Relaxed structures from a DFT study of interstitial N at the 30° Shockley partial in Si (Fd-3m)

They can include metastable forms and reference structures, such as a clean host or a free molecule. Learned potentials proposed many of the starting structures, and made any amorphous part.

The defect in the dipole's cell (NSi576), relaxed in r2SCAN:
577
Lattice="20.5541 -18.8822 0.9265 19.5229 18.8822 -0.7957 0 0 15.3992" pbc="T T T"
Si 11.991 9.033 -0.308
Si 27.569 9.823 -0.268
Si 25.382 6.674 -0.186
Si 25.362 9.022 -0.188
Si 14.231 9.812 -0.192
Si 14.254 12.18 -0.161
Si 21.017 2.742 -0.055
Si 16.55 3.531 -0.086
Si 23.225 3.533 -0.085
Si 16.499 5.888 -0.148
Si 23.171 5.885 -0.133
Si 18.725 6.667 -0.124
Si 18.707 9.025 -0.134
Si 20.93 9.806 -0.135
Si 20.94 12.164 -0.101
Si 16.497 12.953 -0.104
Si 23.159 12.951 -0.132
Si 23.197 15.308 -0.061
Si 16.555 15.314 -0.02
Si 18.798 16.106 -0.007
Si 12.378 -0.411 0.14
Si 14.55 0.389 0.066
Si 25.723 -2.733 0.211
Si 30.286 -3.436 0.327
Si 12.423 -2.778 0.266
Si 28.085 -6.652 0.404
Si 10.29 -6.035 0.435
Si 10.285 -3.726 0.437
Si 30.311 -5.819 0.51
Si 8.05 -6.727 0.554
Si 5.88 -2.771 0.671
Si 5.952 -0.39 0.849
Si 32.542 -2.725 0.876
Si 3.787 0.413 0.944
Si 39.547 -0.408 1.073
Si 37.352 0.393 1.13
Si 4.064 2.768 1.166
Si 6.332 3.535 1.244
Si 32.793 -0.387 1.287
Si 6.378 5.9 1.321
Si 33.106 3.603 1.433
Si 33.132 5.942 1.479
Si 8.627 6.656 1.521
Si 30.9 2.856 1.639
Si 28.702 6.713 1.604
Si 28.689 9.052 1.629
Si 10.874 9.859 1.584
Si 9.185 -0.623 1.716
Si 10.948 2.696 1.681
Si 13.135 5.881 1.684
Si 26.503 5.898 1.729
Si 15.356 9.031 1.745
Si 24.253 9.802 1.746
Si 28.736 -0.246 1.773
Si 24.349 2.748 1.838
Si 13.172 3.518 1.762
Si 26.549 3.546 1.772
Si 19.842 5.881 1.808
Si 15.366 6.668 1.761
Si 22.059 6.664 1.795
Si 22.038 9.018 1.786
Si 17.588 9.81 1.788
Si 17.606 12.171 1.822
Si 24.254 12.151 1.775
Si 19.836 12.954 1.832
Si 24.474 0.394 1.918
Si 17.678 2.744 1.86
Si 19.896 3.526 1.862
Si 19.891 15.312 1.909
Si 22.114 16.109 1.885
Si 29.025 -2.535 2.028
Si 15.595 -0.4 2.039
Si 22.271 -0.399 1.964
Si 11.245 0.37 2.037
Si 17.8 0.39 1.999
Si 17.96 -16.119 2.101
Si 20.185 -15.32 2.082
Si 20.183 -3.533 2.109
Si 15.725 -2.755 2.126
Si 22.402 -2.752 2.11
Si 20.24 -12.962 2.154
Si 15.82 -12.16 2.206
Si 22.469 -12.176 2.17
Si 15.823 -9.81 2.231
Si 22.491 -9.815 2.198
Si 18.039 -9.027 2.194
Si 24.722 -9.032 2.245
Si 18.019 -6.673 2.179
Si 24.724 -6.668 2.223
Si 13.571 -5.907 2.243
Si 20.236 -5.889 2.168
Si 13.527 -3.553 2.192
Si 26.872 -3.498 2.157
Si 30.849 0.591 2.232
Si 11.388 -9.067 2.348
Si 26.952 -5.864 2.302
Si 9.17 -2.883 2.327
Si 29.202 -9.842 2.405
Si 11.376 -6.729 2.37
Si 31.444 -6.638 2.483
Si 6.943 -5.956 2.498
Si 6.962 -3.617 2.546
Si 33.698 -5.901 2.683
Si 7.256 0.369 2.698
Si 33.72 -3.539 2.786
Si 35.994 -2.779 2.834
Si 2.715 -0.404 2.861
Si 0.523 0.4 2.917
Si 36.275 -0.423 3.045
Si 34.103 0.369 3.138
Si 7.477 2.71 3.152
N 30.101 -2.524 3.284
Si 34.189 2.751 3.309
Si 32.026 6.71 3.423
Si 9.747 3.438 3.537
Si 29.797 3.7 3.536
Si 9.752 5.83 3.479
Si 29.788 6.01 3.539
Si 11.991 9.036 3.539
Si 11.987 6.654 3.581
Si 27.583 9.809 3.581
Si 14.316 2.736 3.728
Si 27.657 2.751 3.697
Si 16.493 5.883 3.701
Si 23.182 5.883 3.716
Si 18.719 6.665 3.726
Si 25.393 6.676 3.662
Si 18.705 9.024 3.714
Si 25.368 9.026 3.66
Si 14.232 9.813 3.66
Si 20.929 9.808 3.714
Si 14.255 12.182 3.693
Si 20.945 12.167 3.746
Si 23.167 12.953 3.715
Si 27.702 0.379 3.789
Si 21.026 2.742 3.793
Si 16.542 3.525 3.765
Si 23.235 3.528 3.764
Si 16.496 12.955 3.752
Si 16.551 15.315 3.834
Si 23.218 15.312 3.782
Si 18.789 16.106 3.846
Si 18.956 -0.396 3.913
Si 25.524 -0.398 3.888
Si 14.437 0.386 3.947
Si 21.16 0.388 3.888
Si 21.274 -16.114 4.001
Si 16.873 -15.321 4.047
Si 23.516 -15.319 4.023
Si 16.849 -3.54 4.05
Si 19.057 -2.751 4.022
Si 12.224 -0.428 4.046
Si 16.915 -12.963 4.114
Si 23.577 -12.959 4.098
Si 19.134 -12.174 4.087
Si 19.147 -9.816 4.115
Si 21.371 -9.032 4.119
Si 21.357 -6.674 4.102
Si 16.904 -5.893 4.105
Si 23.583 -5.894 4.13
Si 23.542 -3.536 4.059
Si 12.414 -2.774 4.122
Si 25.766 -2.744 4.086
Si 25.819 -12.181 4.163
Si 12.508 -9.839 4.244
Si 25.85 -9.813 4.183
Si 14.713 -9.032 4.165
Si 14.694 -6.682 4.155
Si 28.088 -9.023 4.301
Si 28.116 -6.642 4.257
Si 10.245 -5.915 4.291
Si 10.224 -3.554 4.299
Si 8.046 -6.726 4.405
Si 30.37 -5.859 4.415
Si 5.919 -2.789 4.512
Si 30.542 -3.486 4.554
Si 6.131 -0.427 4.635
Si 3.923 0.395 4.746
Si 30.919 0.559 4.678
Si 32.775 -2.785 4.825
Si 32.983 -0.427 5.046
Si 39.488 -0.407 4.961
Si 37.291 0.391 5.028
Si 4.083 2.759 5.005
Si 6.345 3.524 5.077
Si 6.386 5.892 5.162
Si 33.125 3.599 5.254
Si 33.137 5.938 5.324
Si 30.934 2.816 5.359
Si 8.632 6.652 5.366
Si 10.92 2.682 5.545
Si 13.125 5.87 5.536
Si 28.698 6.716 5.499
Si 28.688 9.054 5.5
Si 10.89 9.823 5.459
Si 28.988 -0.428 5.637
Si 13.156 3.502 5.615
Si 26.545 3.541 5.617
Si 26.5 5.895 5.582
Si 15.36 6.659 5.612
Si 22.06 6.664 5.639
Si 15.356 9.022 5.594
Si 22.036 9.018 5.634
Si 17.589 9.804 5.637
Si 24.252 9.799 5.594
Si 24.249 12.148 5.628
Si 17.682 2.745 5.705
Si 24.346 2.743 5.697
Si 19.899 3.527 5.707
Si 19.843 5.882 5.655
Si 17.613 12.164 5.669
Si 19.842 12.953 5.68
Si 22.125 16.111 5.725
Si 15.63 -0.401 5.843
Si 22.249 -0.402 5.843
Si 17.826 0.392 5.818
Si 24.447 0.388 5.814
Si 19.899 15.311 5.753
Si 20.177 -15.32 5.938
Si 17.95 -16.12 5.959
Si 20.236 -12.961 6.007
Si 22.465 -12.173 6.022
Si 22.49 -9.813 6.048
Si 18.038 -9.028 6.045
Si 18.016 -6.674 6.032
Si 20.233 -5.891 6.02
Si 13.532 -3.557 6.039
Si 20.177 -3.536 5.959
Si 15.729 -2.755 5.966
Si 22.394 -2.755 5.96
Si 11.086 0.35 5.985
Si 15.823 -12.161 6.051
Si 15.823 -9.811 6.08
Si 24.723 -9.032 6.096
Si 24.722 -6.669 6.07
Si 13.576 -5.91 6.084
Si 26.957 -5.882 6.148
Si 26.939 -3.518 6.057
Si 11.388 -9.07 6.172
Si 11.379 -6.733 6.171
Si 29.18 -2.733 6.248
Si 29.207 -9.847 6.253
Si 9.143 -2.872 6.304
Si 31.47 -6.689 6.36
Si 6.936 -5.958 6.352
Si 6.943 -3.62 6.425
Si 33.717 -5.921 6.56
Si 33.854 -3.562 6.719
Si 36.071 -2.772 6.738
Si 2.777 -0.402 6.658
Si 0.582 0.399 6.727
Si 7.089 0.397 6.65
Si 36.154 -0.401 6.949
Si 9.139 -0.62 6.959
Si 33.941 0.421 7.045
Si 7.447 2.726 7.022
Si 34.159 2.781 7.169
Si 9.745 5.831 7.334
Si 32.029 6.71 7.269
Si 9.73 3.443 7.394
Si 29.855 3.529 7.358
Si 29.831 5.892 7.376
Si 11.988 6.637 7.441
Si 12.002 9.011 7.402
Si 27.568 9.824 7.429
Si 27.663 2.747 7.531
Si 25.382 6.671 7.51
Si 25.362 9.021 7.508
Si 14.241 9.794 7.517
Si 27.862 0.396 7.575
Si 14.328 2.736 7.573
Si 21.017 2.741 7.644
Si 16.548 3.531 7.611
Si 23.226 3.529 7.613
Si 16.498 5.887 7.55
Si 23.171 5.883 7.566
Si 18.723 6.667 7.574
Si 18.706 9.025 7.565
Si 20.929 9.808 7.564
Si 14.275 12.158 7.551
Si 20.94 12.165 7.599
Si 16.514 12.945 7.604
Si 23.158 12.954 7.566
Si 23.195 15.31 7.637
Si 25.642 -0.399 7.71
Si 21.117 0.386 7.747
Si 16.612 15.304 7.708
Si 18.835 16.105 7.709
Si 21.288 -16.114 7.843
Si 12.376 -0.411 7.838
Si 18.912 -0.398 7.774
Si 14.547 0.389 7.763
Si 16.861 -15.32 7.903
Si 23.527 -15.322 7.863
Si 23.582 -12.961 7.942
Si 19.131 -12.175 7.939
Si 16.838 -3.538 7.9
Si 23.533 -3.534 7.904
Si 19.046 -2.752 7.871
Si 25.761 -2.75 7.931
Si 16.909 -12.962 7.965
Si 25.825 -12.19 8.007
Si 19.147 -9.816 7.965
Si 25.849 -9.821 8.031
Si 14.707 -9.037 8.015
Si 21.371 -9.032 7.969
Si 14.682 -6.685 8.007
Si 21.358 -6.673 7.951
Si 16.893 -5.893 7.955
Si 23.585 -5.892 7.976
Si 12.42 -2.779 7.963
Si 12.493 -9.825 8.093
Si 28.096 -6.659 8.106
Si 10.288 -6.035 8.133
Si 10.282 -3.727 8.134
Si 28.088 -9.039 8.152
Si 30.337 -5.848 8.231
Si 30.347 -3.459 8.213
Si 8.048 -6.726 8.252
Si 5.878 -2.771 8.37
Si 5.951 -0.39 8.548
Si 32.624 -2.728 8.572
Si 3.786 0.412 8.643
Si 39.554 -0.406 8.776
Si 37.36 0.399 8.832
Si 4.063 2.767 8.865
Si 6.331 3.533 8.944
Si 32.83 -0.38 8.989
Si 6.377 5.897 9.021
Si 33.115 3.605 9.133
Si 33.133 5.944 9.179
Si 8.627 6.649 9.222
Si 30.905 2.869 9.337
Si 28.702 6.713 9.296
Si 28.688 9.052 9.324
Si 10.882 9.832 9.294
Si 9.184 -0.623 9.415
Si 10.948 2.694 9.381
Si 13.138 5.871 9.389
Si 26.504 5.895 9.42
Si 24.251 9.807 9.439
Si 24.349 2.744 9.535
Si 13.174 3.511 9.465
Si 26.55 3.54 9.457
Si 19.84 5.882 9.506
Si 15.369 6.66 9.466
Si 22.057 6.666 9.49
Si 15.362 9.021 9.453
Si 22.037 9.02 9.484
Si 17.593 9.804 9.492
Si 17.614 12.164 9.53
Si 24.253 12.155 9.471
Si 19.842 12.952 9.537
Si 28.831 -0.38 9.605
Si 24.476 0.389 9.613
Si 17.675 2.744 9.558
Si 19.892 3.527 9.557
Si 19.908 15.309 9.625
Si 22.126 16.109 9.594
Si 15.591 -0.4 9.737
Si 22.269 -0.399 9.662
Si 11.244 0.368 9.736
Si 17.796 0.39 9.695
Si 17.965 -16.115 9.803
Si 20.189 -15.319 9.782
Si 20.173 -3.535 9.804
Si 15.721 -2.755 9.822
Si 22.389 -2.753 9.803
Si 20.241 -12.961 9.854
Si 15.821 -12.16 9.905
Si 22.47 -12.176 9.869
Si 15.822 -9.81 9.93
Si 22.489 -9.816 9.897
Si 18.038 -9.027 9.892
Si 24.722 -9.037 9.944
Si 18.016 -6.673 9.878
Si 24.712 -6.674 9.919
Si 13.57 -5.907 9.941
Si 20.233 -5.89 9.866
Si 13.523 -3.553 9.889
Si 26.905 -3.523 9.904
Si 11.388 -9.068 10.045
Si 26.944 -5.887 10
Si 9.17 -2.883 10.026
Si 29.131 -2.701 10.02
Si 30.891 0.61 9.95
Si 29.203 -9.851 10.107
Si 11.375 -6.729 10.069
Si 31.457 -6.67 10.185
Si 6.943 -5.955 10.196
Si 6.962 -3.616 10.246
Si 33.706 -5.911 10.383
Si 7.255 0.368 10.397
Si 33.756 -3.545 10.479
Si 36.024 -2.778 10.541
Si 2.718 -0.403 10.563
Si 0.526 0.401 10.62
Si 36.29 -0.42 10.75
Si 34.122 0.38 10.842
Si 7.476 2.708 10.852
Si 34.197 2.761 11.012
Si 32.027 6.714 11.122
Si 9.747 3.435 11.238
Si 29.791 3.716 11.228
Si 9.753 5.826 11.181
Si 29.786 6.024 11.234
Si 11.995 9.024 11.245
Si 11.989 6.645 11.285
Si 25.385 6.691 11.344
Si 27.583 9.811 11.277
Si 14.317 2.733 11.43
Si 27.647 2.776 11.387
Si 16.495 5.88 11.405
Si 23.179 5.887 11.41
Si 18.721 6.663 11.427
Si 18.708 9.021 11.417
Si 25.364 9.036 11.351
Si 14.232 9.811 11.363
Si 20.932 9.807 11.415
Si 14.252 12.181 11.397
Si 20.949 12.165 11.449
Si 23.17 12.952 11.417
Si 27.69 0.408 11.493
Si 21.02 2.745 11.488
Si 16.543 3.522 11.466
Si 23.228 3.532 11.455
Si 16.495 12.953 11.454
Si 16.549 15.314 11.545
Si 23.225 15.31 11.489
Si 18.948 -0.395 11.609
Si 25.518 -0.395 11.587
Si 14.437 0.384 11.647
Si 21.15 0.391 11.58
Si 18.79 16.106 11.553
Si 21.276 -16.113 11.702
Si 16.88 -15.316 11.749
Si 23.517 -15.319 11.724
Si 16.842 -3.54 11.746
Si 23.515 -3.538 11.75
Si 19.047 -2.75 11.716
Si 12.223 -0.428 11.746
Si 16.917 -12.959 11.814
Si 23.577 -12.959 11.798
Si 19.136 -12.173 11.787
Si 19.146 -9.815 11.815
Si 21.37 -9.033 11.818
Si 21.351 -6.675 11.801
Si 16.903 -5.893 11.804
Si 23.576 -5.895 11.827
Si 12.415 -2.774 11.821
Si 25.733 -2.744 11.782
Si 25.819 -12.183 11.863
Si 12.508 -9.836 11.943
Si 25.845 -9.815 11.884
Si 14.713 -9.031 11.864
Si 14.693 -6.681 11.855
Si 28.086 -9.036 12.003
Si 28.094 -6.655 11.953
Si 10.246 -5.915 11.99
Si 10.225 -3.554 11.998
Si 30.345 -3.447 11.966
Si 8.046 -6.725 12.103
Si 30.333 -5.838 12.063
Si 5.925 -2.79 12.216
Si 6.133 -0.427 12.337
Si 32.628 -2.74 12.392
Si 3.925 0.395 12.448
Si 30.928 0.613 12.404
Si 32.978 -0.406 12.738
Si 39.491 -0.407 12.664
Si 37.295 0.394 12.734
Si 4.084 2.759 12.706
Si 6.346 3.524 12.778
Si 6.386 5.892 12.862
Si 33.13 3.609 12.955
Si 33.139 5.947 13.025
Si 30.927 2.865 13.062
Si 8.631 6.65 13.066
Si 10.876 9.844 13.138
Si 10.921 2.682 13.246
Si 13.126 5.868 13.24
Si 28.696 6.725 13.196
Si 28.688 9.061 13.199
Si 28.964 -0.344 13.347
Si 13.158 3.5 13.318
Si 26.519 3.592 13.287
Si 26.487 5.932 13.265
Si 15.361 6.659 13.313
Si 22.062 6.664 13.339
Si 15.355 9.023 13.296
Si 22.038 9.017 13.334
Si 17.589 9.804 13.338
Si 24.254 9.798 13.294
Si 24.252 12.147 13.329
Si 17.683 2.744 13.406
Si 24.334 2.755 13.388
Si 19.899 3.527 13.407
Si 19.845 5.882 13.355
Si 17.611 12.165 13.371
Si 19.841 12.952 13.38
Si 22.125 16.109 13.428
Si 15.63 -0.401 13.544
Si 22.231 -0.397 13.534
Si 17.825 0.391 13.518
Si 24.423 0.4 13.5
Si 19.897 15.311 13.456
Si 20.179 -15.318 13.639
Si 22.371 -2.751 13.649
Si 17.952 -16.118 13.662
Si 20.236 -12.96 13.707
Si 22.465 -12.172 13.722
Si 22.488 -9.811 13.748
Si 18.039 -9.026 13.744
Si 18.015 -6.673 13.732
Si 20.231 -5.891 13.72
Si 13.533 -3.556 13.739
Si 20.162 -3.536 13.652
Si 26.9 -3.505 13.735
Si 15.73 -2.755 13.667
Si 11.088 0.35 13.687
Si 15.825 -12.157 13.752
Si 15.823 -9.807 13.78
Si 24.721 -9.03 13.796
Si 24.715 -6.665 13.768
Si 13.577 -5.909 13.784
Si 26.948 -5.873 13.845
Si 29.131 -2.681 13.764
Si 11.389 -9.067 13.871
Si 11.38 -6.73 13.87
Si 29.202 -9.849 13.955
Si 31.442 -6.656 14.036
Si 9.146 -2.872 14.006
Si 6.938 -5.959 14.053
Si 6.948 -3.622 14.127
Si 33.687 -5.895 14.24
Si 33.712 -3.526 14.357
Si 35.982 -2.77 14.399
Si 2.778 -0.403 14.359
Si 0.583 0.399 14.429
Si 7.091 0.398 14.351
Si 36.144 -0.404 14.643
Si 9.141 -0.62 14.66
Si 7.448 2.728 14.723
Si 33.932 0.412 14.757
Si 34.152 2.775 14.87
Si 9.745 5.834 15.034
Si 32.031 6.718 14.97
Si 9.732 3.446 15.094
Si 29.849 3.551 15.068
Si 29.831 5.908 15.077
Si 11.984 6.653 15.134
Si 27.781 0.526 15.216
Si 27.629 2.844 15.194
Si 14.33 2.736 15.275
Si 25.61 -0.378 15.39
Si 21.115 0.387 15.449
Si 21.288 -16.114 15.544
Si 18.912 -0.398 15.475
Si 16.855 -15.322 15.603
Si 23.527 -15.321 15.563
Si 23.582 -12.961 15.642
Si 19.13 -12.175 15.639
Si 16.841 -3.537 15.602
Si 23.511 -3.527 15.584
Si 19.049 -2.751 15.574
Si 16.907 -12.963 15.666
Si 25.824 -12.189 15.707
Si 19.147 -9.816 15.666
Si 25.846 -9.819 15.731
Si 14.709 -9.033 15.715
Si 21.371 -9.03 15.67
Si 14.684 -6.683 15.708
Si 21.36 -6.671 15.651
Si 16.895 -5.892 15.656
Si 23.586 -5.886 15.679
Si 12.495 -9.819 15.793
Si 28.083 -9.033 15.851
